Relaxed structures: ScVF6

One point defect at a time was put into ScVF6: Sc vacancy; V-on-Sc antisite; Sc-on-V antisite. The perfect cell has 32 atoms. Its lattice was held, and the atoms relaxed.

ScVF6 (Fm-3m), spin-polarized, relaxed in r2SCAN+rVV10:
{"group": "Fm-3m", "cell": {"a": 7.865}, "sites": [["F", "24e", 0, 0, 0.2553], ["Sc", "4a", 0, 0, 0], ["V", "4b", 0, 0, 0.5]]}

A neutral Sc vacancy in ScVF6 (Fm-3m), 32-atom cell, spin-polarized, relaxed in r2SCAN:
{"group": "Pm-3m", "cell": {"a": 7.882}, "sites": [["F", "6e", 0, 0, 0.2808], ["F", "6f", 0.255, 0.5, 0.5], ["F", "12h", 0, 0.244, 0.5], ["Sc", "3c", 0, 0.5, 0.5], ["V", "1b", 0.5, 0.5, 0.5], ["V", "3d", 0, 0, 0.5]]}

A neutral Sc vacancy in ScVF6 (Fm-3m), 32-atom cell, spin-polarized, relaxed in PBEsol:
{"group": "Pm-3m", "cell": {"a": 7.857}, "sites": [["F", "6e", 0, 0, 0.2801], ["F", "6f", 0.256, 0.5, 0.5], ["F", "12h", 0, 0.2445, 0.5], ["Sc", "3c", 0, 0.5, 0.5], ["V", "1b", 0.5, 0.5, 0.5], ["V", "3d", 0, 0, 0.5]]}

A neutral Sc vacancy in ScVF6 (Fm-3m), 32-atom cell, spin-polarized, relaxed in r2SCAN+rVV10:
{"group": "Pm-3m", "cell": {"a": 7.865}, "sites": [["F", "6e", 0, 0, 0.2802], ["F", "6f", 0.2549, 0.5, 0.5], ["F", "12h", 0, 0.244, 0.5], ["Sc", "3c", 0, 0.5, 0.5], ["V", "1b", 0.5, 0.5, 0.5], ["V", "3d", 0, 0, 0.5]]}

A neutral V-on-Sc antisite in ScVF6 (Fm-3m), 32-atom cell, spin-polarized, relaxed in r2SCAN:
{"group": "Pm-3m", "cell": {"a": 7.882}, "sites": [["F", "6e", 0, 0, 0.2535], ["F", "6f", 0.2558, 0.5, 0.5], ["F", "12h", 0, 0.2452, 0.5], ["Sc", "3c", 0, 0.5, 0.5], ["V", "1a", 0, 0, 0], ["V", "1b", 0.5, 0.5, 0.5], ["V", "3d", 0, 0, 0.5]]}

A neutral V-on-Sc antisite in ScVF6 (Fm-3m), 32-atom cell, spin-polarized, relaxed in PBEsol:
{"group": "Pm-3m", "cell": {"a": 7.857}, "sites": [["F", "6e", 0, 0, 0.2496], ["F", "6f", 0.2558, 0.5, 0.5], ["F", "12h", 0, 0.2445, 0.5], ["Sc", "3c", 0, 0.5, 0.5], ["V", "1a", 0, 0, 0], ["V", "1b", 0.5, 0.5, 0.5], ["V", "3d", 0, 0, 0.5]]}

A neutral V-on-Sc antisite in ScVF6 (Fm-3m), 32-atom cell, spin-polarized, relaxed in r2SCAN+rVV10:
{"group": "Pm-3m", "cell": {"a": 7.865}, "sites": [["F", "6e", 0, 0, 0.2533], ["F", "6f", 0.2557, 0.5, 0.5], ["F", "12h", 0, 0.2452, 0.5], ["Sc", "3c", 0, 0.5, 0.5], ["V", "1a", 0, 0, 0], ["V", "1b", 0.5, 0.5, 0.5], ["V", "3d", 0, 0, 0.5]]}

A neutral Sc-on-V antisite in ScVF6 (Fm-3m), 32-atom cell, spin-polarized, relaxed in r2SCAN:
{"group": "Pm-3m", "cell": {"a": 7.882}, "sites": [["F", "6e", 0, 0, 0.2562], ["F", "6f", 0.2496, 0.5, 0.5], ["F", "12h", 0, 0.2449, 0.5], ["Sc", "1a", 0, 0, 0], ["Sc", "1b", 0.5, 0.5, 0.5], ["Sc", "3c", 0, 0.5, 0.5], ["V", "3d", 0, 0, 0.5]]}

A neutral Sc-on-V antisite in ScVF6 (Fm-3m), 32-atom cell, spin-polarized, relaxed in PBEsol:
{"group": "Pm-3m", "cell": {"a": 7.857}, "sites": [["F", "6e", 0, 0, 0.2557], ["F", "6f", 0.2495, 0.5, 0.5], ["F", "12h", 0, 0.2443, 0.5], ["Sc", "1a", 0, 0, 0], ["Sc", "1b", 0.5, 0.5, 0.5], ["Sc", "3c", 0, 0.5, 0.5], ["V", "3d", 0, 0, 0.5]]}

A neutral Sc-on-V antisite in ScVF6 (Fm-3m), 32-atom cell, spin-polarized, relaxed in r2SCAN+rVV10:
{"group": "Pm-3m", "cell": {"a": 7.865}, "sites": [["F", "6e", 0, 0, 0.2562], ["F", "6f", 0.2496, 0.5, 0.5], ["F", "12h", 0, 0.2449, 0.5], ["Sc", "1a", 0, 0, 0], ["Sc", "1b", 0.5, 0.5, 0.5], ["Sc", "3c", 0, 0.5, 0.5], ["V", "3d", 0, 0, 0.5]]}
